Relaxed structures from a DFT study of S substituting for Mo at the coincidence interface of tetragonal MoSi2(110) with two sheets of graphene

They can include metastable forms and reference structures, such as a clean host or a free molecule. Learned potentials proposed many of the starting structures, and made any amorphous part.

A periodic cell (C52Mo23SSi48), relaxed in r2SCAN+rVV10 with the first 38 atoms held:
124
Lattice="9.0194 0 0 4.4882 7.8234 0 0.1431 -0.2157 21.3268" pbc="T T T"
C 0.229 -0.022 15.705
C 7.858 0.377 15.692
C 2.656 0.578 15.69
C 1.267 0.98 15.689
C 5.082 1.182 15.696
C 3.694 1.58 15.695
C 7.508 1.781 15.691
C 6.119 2.185 15.692
C 9.935 2.381 15.688
C 8.547 2.784 15.687
C 3.344 2.985 15.715
C 10.973 3.387 15.701
C 5.771 3.59 15.687
C 4.384 3.991 15.701
C 8.198 4.189 15.678
C 6.811 4.592 15.677
C 10.623 4.79 15.678
C 9.237 5.19 15.684
C 4.03 5.392 15.701
C 11.661 5.792 15.689
C 6.461 5.994 15.694
C 5.07 6.396 15.718
C 8.884 6.595 15.711
C 7.495 6.999 15.694
C 11.312 7.197 15.695
C 9.923 7.601 15.713
Si 2.821 0.325 19.046
Si 11.767 5.507 19.044
Si 7.336 0.313 19.058
Si 5.017 1.593 19.059
Si 9.534 1.587 19.059
Mo 2.789 2.919 19.106
Mo 7.305 2.905 19.115
Si 5.071 4.234 19.056
Si 9.578 4.234 19.067
Si 7.263 5.503 19.064
Mo 5.035 6.819 19.105
Mo 9.533 6.828 19.109
Si 2.657 0.519 2.219
Si 7.17 0.52 2.22
Si 4.895 1.814 2.217
Si 9.407 1.815 2.22
Mo 2.647 3.124 2.226
Mo 7.157 3.121 2.229
Si 4.906 4.434 2.218
Si 9.417 4.432 2.218
Si 7.138 5.727 2.218
Si 11.654 5.729 2.22
Mo 4.887 7.04 2.225
Mo 9.399 7.035 2.226
Mo 3.771 1.157 4.475
Mo 8.291 1.162 4.499
Si 1.529 2.47 4.47
Si 6.028 2.474 4.467
Si 3.763 3.767 4.471
Si 8.279 3.778 4.469
Mo 6.016 5.089 4.476
Mo 10.544 5.08 4.476
Si 3.778 6.392 4.487
Si 8.285 6.385 4.471
Si 6 7.678 4.487
Si 10.521 7.678 4.471
Si 7.153 0.542 6.744
Si 4.873 1.785 6.736
Si 9.392 1.841 6.744
Mo 2.657 3.118 6.713
Mo 7.142 3.144 6.688
Si 4.911 4.387 6.698
Si 9.45 4.436 6.739
Si 7.175 5.696 6.702
Mo 9.398 7.02 6.712
Si 2.646 0.501 6.753
Si 11.67 5.73 6.761
Mo 4.903 7.007 6.823
Mo 3.688 1.101 8.875
Mo 8.186 1.341 8.875
Si 5.933 2.574 8.918
Si 8.236 3.905 8.922
Mo 10.629 5.122 8.887
Si 5.923 -0.015 8.993
Si 10.487 2.625 8.999
Si 3.669 3.627 9.04
Si 8.445 6.396 9.044
Si 1.391 0.233 9.082
Si 12.523 6.684 9.108
S 5.53 5.92 9.151
C 0.283 -0.06 12.425
C 4.098 0.141 12.428
C 2.709 0.543 12.424
C 6.524 0.742 12.421
C 5.135 1.144 12.428
C 8.951 1.345 12.412
C 7.562 1.747 12.417
C 2.359 1.948 12.423
C 9.99 2.349 12.414
C 4.786 2.548 12.431
C 3.398 2.95 12.431
C 7.212 3.15 12.426
C 5.824 3.551 12.426
C 9.637 3.752 12.408
C 8.249 4.152 12.415
C 3.048 4.353 12.419
C 10.677 4.755 12.401
C 5.473 4.955 12.424
C 4.085 5.356 12.427
C 7.899 5.558 12.415
C 6.51 5.958 12.421
C 10.324 6.161 12.412
C 8.936 6.561 12.424
C 12.752 6.76 12.422
C 11.363 7.163 12.422
C 6.159 7.362 12.424
Mo 3.919 0.956 21.312
Mo 8.431 0.953 21.312
Si 1.68 2.268 21.268
Si 6.189 2.266 21.271
Si 3.899 3.554 21.267
Si 8.409 3.552 21.273
Mo 6.166 4.865 21.314
Mo 10.677 4.867 21.314
Si 3.923 6.179 21.268
Si 8.432 6.181 21.269
Si 6.142 7.465 21.268
Si 10.651 7.464 21.268

A periodic cell (C52Mo23SSi48), relaxed in r2SCAN+rVV10 with the first 38 atoms held:
124
Lattice="9.0194 0 0 4.4882 7.8234 0 0.1431 -0.2157 21.3268" pbc="T T T"
C 0.229 -0.022 15.705
C 7.858 0.377 15.692
C 2.656 0.578 15.69
C 1.267 0.98 15.689
C 5.082 1.182 15.696
C 3.694 1.58 15.695
C 7.508 1.781 15.691
C 6.119 2.185 15.692
C 9.935 2.381 15.688
C 8.547 2.784 15.687
C 3.344 2.985 15.715
C 10.973 3.387 15.701
C 5.771 3.59 15.687
C 4.384 3.991 15.701
C 8.198 4.189 15.678
C 6.811 4.592 15.677
C 10.623 4.79 15.678
C 9.237 5.19 15.684
C 4.03 5.392 15.701
C 11.661 5.792 15.689
C 6.461 5.994 15.694
C 5.07 6.396 15.718
C 8.884 6.595 15.711
C 7.495 6.999 15.694
C 11.312 7.197 15.695
C 9.923 7.601 15.713
Si 2.821 0.325 19.046
Si 11.767 5.507 19.044
Si 7.336 0.313 19.058
Si 5.017 1.593 19.059
Si 9.534 1.587 19.059
Mo 2.789 2.919 19.106
Mo 7.305 2.905 19.115
Si 5.071 4.234 19.056
Si 9.578 4.234 19.067
Si 7.263 5.503 19.064
Mo 5.035 6.819 19.105
Mo 9.533 6.828 19.109
Si 2.66 0.529 2.218
Si 7.165 0.527 2.221
Si 4.892 1.822 2.218
Si 9.402 1.824 2.219
Mo 2.642 3.135 2.23
Mo 7.152 3.132 2.228
Si 4.903 4.442 2.219
Si 9.412 4.441 2.221
Si 7.141 5.738 2.222
Si 11.648 5.736 2.221
Mo 4.888 7.045 2.227
Mo 9.4 7.04 2.225
Mo 3.781 1.168 4.478
Mo 8.273 1.177 4.478
Si 1.519 2.479 4.469
Si 6.035 2.49 4.473
Si 3.769 3.783 4.469
Si 8.269 3.787 4.473
Mo 6.026 5.1 4.478
Mo 10.526 5.096 4.501
Si 3.765 6.402 4.472
Si 8.285 6.402 4.489
Si 6.001 7.695 4.473
Si 10.507 7.689 4.489
Si 2.62 0.561 6.706
Si 9.366 1.822 6.741
Si 4.885 1.873 6.703
Mo 2.654 3.114 6.691
Mo 7.141 3.141 6.715
Si 9.423 4.419 6.748
Si 4.924 4.473 6.737
Si 11.663 5.716 6.748
Mo 4.886 7.06 6.715
Si 7.146 0.529 6.76
Si 7.15 5.755 6.76
Mo 9.38 7.075 6.824
Mo 8.191 1.138 8.888
Si 1.564 2.359 8.924
Si 3.855 3.69 8.915
Mo 10.627 4.923 8.88
Mo 6.102 5.15 8.884
Si 6.123 2.622 9.038
Si 8.326 3.634 9.007
Si 3.871 6.275 9.01
Si 5.841 7.683 9.038
S 4.262 0.341 9.146
Si 8.398 6.025 9.095
Si 10.779 7.403 9.088
C 4.171 0.035 12.423
C 2.784 0.437 12.41
C 6.598 0.635 12.419
C 5.21 1.037 12.419
C 9.026 1.238 12.401
C 7.636 1.639 12.408
C 2.434 1.841 12.403
C 10.065 2.242 12.402
C 4.861 2.441 12.408
C 3.472 2.844 12.406
C 7.286 3.043 12.416
C 5.899 3.443 12.409
C 9.713 3.645 12.402
C 8.324 4.046 12.41
C 3.121 4.247 12.406
C 10.752 4.648 12.401
C 5.547 4.848 12.394
C 4.157 5.25 12.406
C 7.974 5.451 12.412
C 6.585 5.853 12.401
C 10.4 6.053 12.417
C 9.011 6.454 12.424
C 12.826 6.654 12.415
C 11.438 7.055 12.425
C 6.233 7.258 12.408
C 4.845 7.657 12.413
Mo 3.919 0.961 21.312
Mo 8.43 0.956 21.314
Si 1.677 2.272 21.27
Si 6.188 2.271 21.269
Si 3.898 3.559 21.27
Si 8.407 3.556 21.272
Mo 6.165 4.87 21.316
Mo 10.675 4.869 21.312
Si 3.921 6.183 21.267
Si 8.431 6.184 21.273
Si 6.142 7.468 21.266
Si 10.65 7.467 21.271

A periodic cell (C52Mo23SSi48), relaxed in r2SCAN+rVV10 with the first 38 atoms held:
124
Lattice="9.0194 0 0 4.4882 7.8234 0 0.1431 -0.2157 21.3268" pbc="T T T"
C 0.229 -0.022 15.705
C 7.858 0.377 15.692
C 2.656 0.578 15.69
C 1.267 0.98 15.689
C 5.082 1.182 15.696
C 3.694 1.58 15.695
C 7.508 1.781 15.691
C 6.119 2.185 15.692
C 9.935 2.381 15.688
C 8.547 2.784 15.687
C 3.344 2.985 15.715
C 10.973 3.387 15.701
C 5.771 3.59 15.687
C 4.384 3.991 15.701
C 8.198 4.189 15.678
C 6.811 4.592 15.677
C 10.623 4.79 15.678
C 9.237 5.19 15.684
C 4.03 5.392 15.701
C 11.661 5.792 15.689
C 6.461 5.994 15.694
C 5.07 6.396 15.718
C 8.884 6.595 15.711
C 7.495 6.999 15.694
C 11.312 7.197 15.695
C 9.923 7.601 15.713
Si 2.821 0.325 19.046
Si 11.767 5.507 19.044
Si 7.336 0.313 19.058
Si 5.017 1.593 19.059
Si 9.534 1.587 19.059
Mo 2.789 2.919 19.106
Mo 7.305 2.905 19.115
Si 5.071 4.234 19.056
Si 9.578 4.234 19.067
Si 7.263 5.503 19.064
Mo 5.035 6.819 19.105
Mo 9.533 6.828 19.109
Si 2.661 0.521 2.22
Si 7.173 0.522 2.218
Si 4.898 1.817 2.22
Si 9.411 1.817 2.221
Mo 2.65 3.12 2.225
Mo 7.158 3.125 2.227
Si 4.903 4.431 2.221
Si 9.419 4.433 2.218
Si 7.14 5.728 2.219
Si 11.651 5.726 2.218
Mo 4.89 7.036 2.227
Mo 9.399 7.039 2.228
Mo 3.778 1.172 4.499
Mo 8.297 1.177 4.477
Si 1.538 2.478 4.488
Si 6.037 2.479 4.472
Si 3.76 3.765 4.487
Si 8.273 3.771 4.472
Mo 6.013 5.077 4.477
Mo 10.541 5.068 4.477
Si 3.775 6.391 4.473
Si 8.279 6.379 4.469
Si 6.008 7.686 4.471
Si 10.529 7.682 4.469
Si 2.677 0.489 6.745
Si 7.198 0.545 6.741
Si 4.917 1.786 6.743
Mo 7.162 3.133 6.716
Si 9.383 4.458 6.702
Si 7.107 5.717 6.739
Si 11.646 5.769 6.703
Mo 4.882 7.038 6.714
Mo 9.416 7.009 6.688
Si 9.423 1.829 6.758
Mo 2.634 3.146 6.823
Si 4.886 4.425 6.758
Mo 3.887 0.983 8.871
Mo 8.385 1.225 8.886
Mo 5.922 5.028 8.884
Si 8.322 6.239 8.918
Si 10.625 7.569 8.925
Si 6.145 2.336 8.988
Si 3.865 6.523 9.043
Si 6.074 7.52 9.003
Si 1.663 2.086 9.087
Si 4.032 3.463 9.092
Si 8.105 3.753 9.059
S 11.022 4.22 9.159
C 0.183 -0.027 12.411
C 3.999 0.173 12.417
C 2.61 0.576 12.416
C 6.425 0.774 12.421
C 5.037 1.177 12.421
C 8.852 1.378 12.402
C 7.462 1.779 12.416
C 2.26 1.981 12.423
C 9.892 2.382 12.414
C 4.687 2.581 12.428
C 3.299 2.984 12.431
C 7.113 3.182 12.427
C 5.726 3.583 12.423
C 9.54 3.786 12.418
C 8.151 4.185 12.418
C 2.947 4.387 12.43
C 10.577 4.789 12.426
C 5.374 4.987 12.403
C 3.984 5.39 12.417
C 7.801 5.59 12.416
C 6.413 5.992 12.405
C 10.226 6.191 12.423
C 8.838 6.592 12.421
C 12.653 6.793 12.417
C 11.263 7.195 12.42
C 6.06 7.397 12.41
Mo 3.922 0.955 21.311
Mo 8.434 0.952 21.314
Si 1.681 2.267 21.27
Si 6.19 2.266 21.27
Si 3.9 3.553 21.27
Si 8.409 3.552 21.271
Mo 6.165 4.865 21.315
Mo 10.677 4.867 21.313
Si 3.924 6.179 21.265
Si 8.432 6.18 21.271
Si 6.144 7.464 21.267
Si 10.653 7.465 21.27

A periodic cell (C52Mo23SSi48), relaxed in r2SCAN+rVV10 with the first 38 atoms held:
124
Lattice="9.0194 0 0 4.4882 7.8234 0 0.1431 -0.2157 21.3268" pbc="T T T"
C 0.229 -0.022 15.705
C 7.858 0.377 15.692
C 2.656 0.578 15.69
C 1.267 0.98 15.689
C 5.082 1.182 15.696
C 3.694 1.58 15.695
C 7.508 1.781 15.691
C 6.119 2.185 15.692
C 9.935 2.381 15.688
C 8.547 2.784 15.687
C 3.344 2.985 15.715
C 10.973 3.387 15.701
C 5.771 3.59 15.687
C 4.384 3.991 15.701
C 8.198 4.189 15.678
C 6.811 4.592 15.677
C 10.623 4.79 15.678
C 9.237 5.19 15.684
C 4.03 5.392 15.701
C 11.661 5.792 15.689
C 6.461 5.994 15.694
C 5.07 6.396 15.718
C 8.884 6.595 15.711
C 7.495 6.999 15.694
C 11.312 7.197 15.695
C 9.923 7.601 15.713
Si 2.821 0.325 19.046
Si 11.767 5.507 19.044
Si 7.336 0.313 19.058
Si 5.017 1.593 19.059
Si 9.534 1.587 19.059
Mo 2.789 2.919 19.106
Mo 7.305 2.905 19.115
Si 5.071 4.234 19.056
Si 9.578 4.234 19.067
Si 7.263 5.503 19.064
Mo 5.035 6.819 19.105
Mo 9.533 6.828 19.109
Si 2.66 0.521 2.209
Si 7.174 0.523 2.211
Si 4.898 1.819 2.204
Si 9.411 1.819 2.203
Mo 2.645 3.124 2.212
Mo 7.155 3.129 2.2
Si 4.904 4.432 2.213
Si 9.415 4.433 2.212
Si 7.143 5.728 2.214
Si 11.653 5.728 2.206
Mo 4.894 7.032 2.204
Mo 9.401 7.038 2.207
Mo 8.288 1.173 4.43
Si 6.039 2.475 4.449
Si 3.768 6.386 4.45
Mo 3.784 1.168 4.454
Si 1.519 2.469 4.485
Si 3.76 3.766 4.462
Si 8.277 3.766 4.456
Mo 6.025 5.073 4.463
Mo 10.531 5.078 4.458
Si 8.29 6.389 4.462
Si 6.011 7.688 4.452
Si 10.524 7.686 4.452
Mo 4.896 7.03 6.644
Si 2.683 0.526 6.705
Si 7.211 0.536 6.651
Si 4.924 1.81 6.72
Mo 2.626 3.109 6.712
Mo 7.152 3.126 6.696
Si 4.89 4.44 6.73
Si 9.409 4.42 6.712
Si 7.135 5.738 6.714
Si 11.64 5.734 6.742
Mo 9.434 7.046 6.713
Si 9.36 1.772 6.823
Si 1.57 -0.087 8.88
Mo 3.845 1.195 8.854
Si 5.966 2.658 8.949
Si 8.176 3.81 8.937
Mo 10.475 5.02 8.879
Mo 5.978 5.173 8.864
Si 3.761 6.319 8.919
Si 1.562 2.428 8.971
Si 3.7 3.764 8.998
Si 8.231 6.379 8.976
Si 10.291 7.512 9.115
S 7.678 0.389 9.822
C 0.191 -0.047 12.535
C 4.005 0.153 12.493
C 2.617 0.556 12.485
C 5.046 1.157 12.519
C 8.859 1.357 12.537
C 2.267 1.96 12.484
C 9.897 2.359 12.492
C 4.694 2.562 12.5
C 3.306 2.963 12.484
C 7.12 3.161 12.514
C 5.732 3.563 12.498
C 9.545 3.764 12.477
C 8.158 4.165 12.488
C 2.955 4.366 12.479
C 10.585 4.767 12.47
C 5.381 4.967 12.475
C 3.991 5.372 12.496
C 7.808 5.569 12.476
C 6.42 5.972 12.473
C 10.234 6.174 12.503
C 8.844 6.574 12.493
C 12.66 6.772 12.545
C 6.066 7.376 12.49
C 6.431 0.756 12.569
C 7.47 1.759 12.556
C 11.271 7.174 12.562
Mo 3.921 0.957 21.301
Mo 8.433 0.952 21.301
Si 1.68 2.268 21.263
Si 6.189 2.267 21.267
Si 3.9 3.555 21.267
Si 8.411 3.554 21.27
Mo 6.166 4.867 21.302
Mo 10.677 4.867 21.302
Si 3.923 6.178 21.263
Si 8.431 6.18 21.267
Si 6.146 7.465 21.265
Si 10.653 7.465 21.264

A slab (C52Mo23SSi48), relaxed in r2SCAN+rVV10 with the first 38 atoms held:
124
Lattice="9.0194 0 0 4.4882 7.8234 0 0 0 30.99" pbc="T T F"
C 7.858 0.377 9.85
C 2.656 0.578 9.848
C 1.267 0.98 9.848
C 7.508 1.781 9.849
C 9.935 2.381 9.847
C 8.547 2.784 9.845
C 5.771 3.59 9.845
C 8.198 4.189 9.836
C 6.811 4.592 9.836
C 10.623 4.79 9.837
C 9.237 5.19 9.842
C 11.661 5.792 9.847
C 5.082 1.182 9.855
C 3.694 1.58 9.854
C 6.119 2.185 9.851
C 3.344 2.985 9.873
C 1.954 3.387 9.86
C 4.384 3.991 9.859
C 4.03 5.392 9.86
C 6.461 5.994 9.852
C 5.07 6.396 9.876
C 8.884 6.595 9.87
C 7.495 6.999 9.852
C 11.312 7.197 9.853
C 9.923 7.601 9.871
C 4.717 7.801 9.863
Si 2.821 0.325 13.205
Si 7.336 0.313 13.216
Si 5.017 1.593 13.217
Si 9.534 1.587 13.218
Si 5.071 4.234 13.215
Si 9.578 4.234 13.225
Si 7.263 5.503 13.223
Si 11.767 5.507 13.202
Mo 2.789 2.919 13.265
Mo 7.305 2.905 13.273
Mo 5.035 6.819 13.263
Mo 9.533 6.828 13.267
C 4.085 0.143 6.489
C 2.696 0.544 6.489
C 6.511 0.744 6.489
C 5.123 1.146 6.489
C 8.938 1.346 6.488
C 7.55 1.748 6.489
C 2.345 1.948 6.489
C 9.976 2.35 6.488
C 4.772 2.55 6.489
C 3.384 2.951 6.49
C 7.199 3.152 6.488
C 5.81 3.553 6.488
C 9.625 3.753 6.487
C 8.237 4.155 6.488
C 3.032 4.355 6.489
C 10.663 4.757 6.489
C 5.459 4.957 6.488
C 4.071 5.359 6.489
C 7.886 5.559 6.488
C 6.497 5.96 6.489
C 10.312 6.161 6.489
C 8.924 6.562 6.489
C 12.739 6.762 6.49
C 11.351 7.164 6.489
C 6.146 7.364 6.489
C 4.758 7.766 6.489
Si 1.68 2.27 15.435
Si 6.188 2.267 15.435
Si 3.9 3.556 15.433
Si 8.409 3.555 15.437
Si 3.922 6.18 15.432
Si 8.431 6.182 15.435
Si 6.143 7.466 15.433
Si 10.651 7.466 15.434
Mo 3.92 0.958 15.47
Mo 8.431 0.955 15.47
Mo 6.166 4.867 15.473
Mo 10.676 4.869 15.471
Si 2.801 0.307 17.713
Si 7.313 0.307 17.719
Si 5.039 1.605 17.709
Si 9.55 1.603 17.719
Mo 2.791 2.913 17.716
Mo 7.301 2.908 17.711
Si 5.049 4.223 17.723
Si 9.557 4.22 17.71
Si 7.28 5.515 17.723
Si 11.796 5.516 17.713
Mo 5.03 6.829 17.706
Mo 9.54 6.823 17.716
Mo 3.919 0.953 19.965
Mo 8.434 0.951 19.984
Si 1.673 2.266 19.973
Si 6.174 2.271 19.965
Si 3.918 3.563 19.993
Si 8.414 3.568 19.965
Mo 6.16 4.877 19.963
Mo 10.679 4.868 19.965
Si 3.922 6.175 19.97
Si 8.416 6.168 19.994
Si 6.148 7.464 19.97
Si 10.658 7.47 19.973
Si 2.82 0.314 22.207
Si 5.038 1.598 22.229
Mo 2.808 2.914 22.221
Mo 7.291 2.925 22.177
Si 9.562 4.218 22.229
Si 11.78 5.503 22.207
Mo 9.531 6.808 22.221
Si 7.305 0.327 22.266
Si 9.537 1.62 22.266
Si 5.081 4.236 22.332
Si 7.253 5.494 22.332
Mo 5.035 6.82 22.272
Mo 3.924 0.928 24.377
Mo 8.401 1.008 24.401
Si 6.184 2.277 24.413
Si 8.404 3.563 24.413
Mo 10.699 4.851 24.377
Si 3.841 6.167 24.442
Si 6.195 7.531 24.442
Si 1.7 2.285 24.506
Si 3.886 3.503 24.499
Si 8.483 6.166 24.499
Si 10.628 7.456 24.506
S 4.864 7.114 26.145

A slab (C52Mo23SSi48), relaxed in r2SCAN+rVV10 with the first 38 atoms held:
124
Lattice="9.0194 0 0 4.4882 7.8234 0 0 0 30.99" pbc="T T F"
C 7.858 0.377 9.85
C 2.656 0.578 9.848
C 1.267 0.98 9.848
C 7.508 1.781 9.849
C 9.935 2.381 9.847
C 8.547 2.784 9.845
C 5.771 3.59 9.845
C 8.198 4.189 9.836
C 6.811 4.592 9.836
C 10.623 4.79 9.837
C 9.237 5.19 9.842
C 11.661 5.792 9.847
C 5.082 1.182 9.855
C 3.694 1.58 9.854
C 6.119 2.185 9.851
C 3.344 2.985 9.873
C 1.954 3.387 9.86
C 4.384 3.991 9.859
C 4.03 5.392 9.86
C 6.461 5.994 9.852
C 5.07 6.396 9.876
C 8.884 6.595 9.87
C 7.495 6.999 9.852
C 11.312 7.197 9.853
C 9.923 7.601 9.871
C 4.717 7.801 9.863
Si 2.821 0.325 13.205
Si 7.336 0.313 13.216
Si 5.017 1.593 13.217
Si 9.534 1.587 13.218
Si 5.071 4.234 13.215
Si 9.578 4.234 13.225
Si 7.263 5.503 13.223
Si 11.767 5.507 13.202
Mo 2.789 2.919 13.265
Mo 7.305 2.905 13.273
Mo 5.035 6.819 13.263
Mo 9.533 6.828 13.267
C 4.088 0.116 6.485
C 2.7 0.517 6.485
C 6.515 0.718 6.484
C 5.126 1.119 6.485
C 8.941 1.319 6.484
C 7.553 1.721 6.484
C 2.349 1.921 6.485
C 9.979 2.323 6.484
C 4.775 2.523 6.485
C 3.387 2.925 6.486
C 7.202 3.125 6.484
C 5.813 3.526 6.484
C 9.628 3.727 6.483
C 8.24 4.128 6.484
C 3.036 4.329 6.485
C 10.667 4.73 6.484
C 5.462 4.93 6.484
C 4.074 5.332 6.485
C 7.889 5.532 6.484
C 6.501 5.934 6.484
C 10.316 6.134 6.485
C 8.927 6.535 6.485
C 12.742 6.736 6.485
C 11.354 7.137 6.485
C 6.15 7.338 6.485
C 4.761 7.739 6.485
Si 1.68 2.27 15.435
Si 6.188 2.267 15.436
Si 3.9 3.556 15.433
Si 8.41 3.555 15.437
Si 3.922 6.181 15.432
Si 8.431 6.182 15.435
Si 6.143 7.466 15.433
Si 10.651 7.466 15.435
Mo 3.92 0.958 15.47
Mo 8.431 0.955 15.47
Mo 6.166 4.867 15.473
Mo 10.677 4.869 15.471
Si 2.803 0.307 17.713
Si 7.313 0.307 17.716
Si 5.038 1.603 17.714
Si 9.551 1.603 17.718
Mo 2.791 2.914 17.718
Mo 7.302 2.908 17.711
Si 5.05 4.222 17.721
Si 9.558 4.221 17.711
Si 7.281 5.515 17.723
Si 11.796 5.516 17.712
Mo 5.031 6.828 17.708
Mo 9.54 6.822 17.716
Mo 8.434 0.947 19.982
Mo 3.922 0.951 19.969
Si 1.68 2.265 19.971
Si 6.173 2.269 19.96
Si 3.918 3.564 19.995
Si 8.419 3.569 19.96
Mo 6.162 4.877 19.96
Mo 10.678 4.874 19.97
Si 3.921 6.173 19.967
Si 8.416 6.173 19.999
Si 6.152 7.467 19.975
Si 10.655 7.465 19.967
Si 7.288 0.323 22.243
Si 5.033 1.595 22.222
Si 9.539 1.624 22.239
Mo 2.812 2.917 22.226
Mo 7.304 2.911 22.159
Si 9.576 4.218 22.233
Si 11.803 5.514 22.227
Mo 5.038 6.827 22.248
Si 2.801 0.308 22.267
Si 5.091 4.242 22.33
Si 7.247 5.49 22.309
Mo 9.501 6.81 22.256
Mo 3.863 0.987 24.417
Mo 8.334 1.055 24.37
Si 6.101 2.389 24.38
Si 8.363 3.565 24.434
Mo 10.765 4.907 24.38
Si 1.66 2.35 24.514
Si 3.907 3.515 24.493
Si 8.561 5.946 24.509
Si 3.78 6.36 24.462
Si 10.584 7.511 24.535
Si 5.936 7.692 24.452
S 7.383 7.044 25.967

A slab (C52Mo23SSi48), relaxed in r2SCAN+rVV10 with the first 38 atoms held:
124
Lattice="9.0194 0 0 4.4882 7.8234 0 0 0 30.99" pbc="T T F"
C 7.858 0.377 9.85
C 2.656 0.578 9.848
C 1.267 0.98 9.848
C 7.508 1.781 9.849
C 9.935 2.381 9.847
C 8.547 2.784 9.845
C 5.771 3.59 9.845
C 8.198 4.189 9.836
C 6.811 4.592 9.836
C 10.623 4.79 9.837
C 9.237 5.19 9.842
C 11.661 5.792 9.847
C 5.082 1.182 9.855
C 3.694 1.58 9.854
C 6.119 2.185 9.851
C 3.344 2.985 9.873
C 1.954 3.387 9.86
C 4.384 3.991 9.859
C 4.03 5.392 9.86
C 6.461 5.994 9.852
C 5.07 6.396 9.876
C 8.884 6.595 9.87
C 7.495 6.999 9.852
C 11.312 7.197 9.853
C 9.923 7.601 9.871
C 4.717 7.801 9.863
Si 2.821 0.325 13.205
Si 7.336 0.313 13.216
Si 5.017 1.593 13.217
Si 9.534 1.587 13.218
Si 5.071 4.234 13.215
Si 9.578 4.234 13.225
Si 7.263 5.503 13.223
Si 11.767 5.507 13.202
Mo 2.789 2.919 13.265
Mo 7.305 2.905 13.273
Mo 5.035 6.819 13.263
Mo 9.533 6.828 13.267
C 4.044 0.165 6.487
C 2.655 0.567 6.487
C 6.47 0.767 6.487
C 5.082 1.169 6.487
C 8.897 1.369 6.486
C 7.509 1.77 6.487
C 2.304 1.971 6.487
C 9.935 2.372 6.486
C 4.731 2.572 6.487
C 3.342 2.974 6.488
C 7.157 3.174 6.486
C 5.769 3.576 6.487
C 9.584 3.776 6.486
C 8.196 4.178 6.486
C 2.991 4.378 6.487
C 10.622 4.779 6.487
C 5.418 4.979 6.487
C 4.03 5.381 6.487
C 7.845 5.581 6.486
C 6.456 5.983 6.487
C 10.271 6.183 6.487
C 8.883 6.585 6.487
C 12.698 6.785 6.488
C 11.309 7.186 6.487
C 6.105 7.387 6.487
C 4.717 7.788 6.487
Si 1.68 2.27 15.435
Si 6.188 2.267 15.436
Si 3.9 3.556 15.433
Si 8.41 3.554 15.437
Si 3.923 6.18 15.432
Si 8.431 6.182 15.435
Si 6.143 7.466 15.433
Si 10.651 7.466 15.435
Mo 3.92 0.958 15.47
Mo 8.432 0.955 15.47
Mo 6.166 4.867 15.473
Mo 10.677 4.868 15.471
Si 2.803 0.307 17.713
Si 7.313 0.307 17.716
Si 5.038 1.603 17.714
Si 9.551 1.602 17.718
Mo 2.791 2.914 17.718
Mo 7.302 2.907 17.711
Si 5.05 4.222 17.721
Si 9.559 4.221 17.712
Si 7.282 5.515 17.723
Si 11.796 5.516 17.712
Mo 5.032 6.828 17.708
Mo 9.541 6.821 17.716
Mo 8.435 0.946 19.982
Mo 3.922 0.95 19.969
Si 1.68 2.265 19.971
Si 6.173 2.268 19.96
Si 3.918 3.564 19.995
Si 8.419 3.568 19.96
Mo 6.162 4.876 19.961
Mo 10.679 4.873 19.97
Si 3.921 6.172 19.967
Si 8.416 6.173 19.999
Si 6.153 7.467 19.975
Si 10.655 7.464 19.967
Si 7.288 0.322 22.243
Si 5.034 1.594 22.222
Si 9.54 1.623 22.239
Mo 2.813 2.916 22.227
Mo 7.304 2.91 22.159
Si 9.577 4.217 22.233
Si 11.804 5.513 22.227
Mo 5.038 6.826 22.248
Si 2.802 0.307 22.267
Si 5.092 4.241 22.33
Si 7.247 5.489 22.309
Mo 9.501 6.809 22.256
Mo 3.863 0.986 24.417
Mo 8.335 1.054 24.37
Si 6.102 2.388 24.38
Si 8.364 3.564 24.435
Mo 10.765 4.906 24.38
Si 1.661 2.349 24.514
Si 3.907 3.514 24.493
Si 8.561 5.945 24.509
Si 3.78 6.359 24.462
Si 10.585 7.51 24.535
Si 5.937 7.691 24.452
S 7.383 7.042 25.967
